Relaxed structures: I4/mmm MoSi2(001) on F-43m InP(110)

12 cells of MoSi2(001) on 5 of InP(110), with [1-30] along [1-11]; the film is strained by +2.9% and −3.0% in the plane and +0.5% along its normal. The learned potential PET-MAD placed the film on the substrate, for up to three pairs of terminations. DFT then relaxed up to 6 Å on each side of the interface, with the rest of the substrate held and the rest of the film rigid, and the same atoms of each slab alone.

The strained slab of I4/mmm MoSi2(001) alone (36 Mo and 72 Si atoms), relaxed in r2SCAN+rVV10:
108
Lattice="-8.3241 5.886 0 -4.162 -11.772 0 0 0 24" pbc="T T F"
Si -4.111 -10.655 6.91
Si -3.071 -7.712 6.91
Si -6.192 -6.731 6.911
Si -9.314 -5.75 6.91
Si -2.03 -4.769 6.91
Si -5.152 -3.788 6.91
Si -8.273 -2.807 6.91
Si -0.99 -1.826 6.911
Si -4.111 -0.845 6.91
Si -7.233 0.136 6.91
Si -3.071 2.098 6.91
Si -6.192 3.079 6.91
Mo -5.152 -8.693 8.115
Mo -8.273 -7.712 8.115
Mo -4.111 -5.75 8.115
Mo -7.233 -4.769 8.115
Mo -10.354 -3.788 8.115
Mo -3.071 -2.807 8.115
Mo -6.192 -1.826 8.115
Mo -9.314 -0.845 8.115
Mo -2.03 0.136 8.115
Mo -5.152 1.117 8.115
Mo -8.273 2.098 8.115
Mo -7.233 5.041 8.115
Si -4.111 -10.655 9.399
Si -3.071 -7.712 9.399
Si -6.192 -6.731 9.399
Si -9.314 -5.75 9.399
Si -2.03 -4.769 9.399
Si -5.151 -3.788 9.399
Si -8.273 -2.807 9.399
Si -0.989 -1.826 9.399
Si -4.111 -0.845 9.399
Si -7.233 0.136 9.399
Si -3.071 2.098 9.399
Si -6.192 3.079 9.399
Si -5.152 -8.694 10.698
Si -8.273 -7.713 10.698
Si -4.111 -5.751 10.698
Si -7.233 -4.77 10.698
Si -10.354 -3.789 10.698
Si -3.071 -2.808 10.698
Si -6.192 -1.827 10.698
Si -9.314 -0.846 10.698
Si -2.03 0.135 10.698
Si -5.152 1.116 10.698
Si -8.273 2.097 10.698
Si -7.232 5.04 10.698
Mo -4.111 -10.656 12.002
Mo -3.071 -7.713 12.002
Mo -6.192 -6.732 12.002
Mo -9.314 -5.751 12.002
Mo -2.03 -4.77 12.002
Mo -5.152 -3.789 12.002
Mo -8.273 -2.808 12.002
Mo -0.989 -1.827 12.002
Mo -4.111 -0.846 12.002
Mo -7.233 0.135 12.002
Mo -3.071 2.097 12.002
Mo -6.192 3.078 12.002
Si -5.151 -8.694 13.278
Si -8.273 -7.713 13.278
Si -4.111 -5.751 13.278
Si -7.232 -4.77 13.278
Si -10.354 -3.789 13.278
Si -3.07 -2.808 13.278
Si -6.192 -1.827 13.278
Si -9.313 -0.846 13.278
Si -2.03 0.135 13.278
Si -5.151 1.116 13.278
Si -8.273 2.097 13.278
Si -7.232 5.04 13.278
Si -4.111 -10.657 14.585
Si -3.07 -7.714 14.585
Si -6.192 -6.733 14.585
Si -9.313 -5.752 14.585
Si -2.03 -4.771 14.585
Si -5.151 -3.79 14.585
Si -8.273 -2.809 14.585
Si -0.989 -1.828 14.585
Si -4.111 -0.847 14.585
Si -7.232 0.134 14.585
Si -3.07 2.096 14.585
Si -6.192 3.077 14.585
Mo -5.151 -8.695 15.836
Mo -8.273 -7.714 15.836
Mo -4.111 -5.752 15.836
Mo -7.232 -4.771 15.836
Mo -10.354 -3.79 15.836
Mo -3.07 -2.809 15.836
Mo -6.192 -1.828 15.836
Mo -9.313 -0.847 15.836
Mo -2.03 0.134 15.836
Mo -5.151 1.115 15.836
Mo -8.273 2.096 15.836
Mo -7.232 5.039 15.836
Si -4.109 -10.656 17.085
Si -3.068 -7.713 17.085
Si -6.19 -6.732 17.085
Si -9.311 -5.751 17.085
Si -2.028 -4.77 17.085
Si -5.149 -3.789 17.085
Si -8.271 -2.808 17.085
Si -0.987 -1.827 17.085
Si -4.109 -0.846 17.085
Si -7.23 0.135 17.085
Si -3.068 2.097 17.085
Si -6.19 3.078 17.085
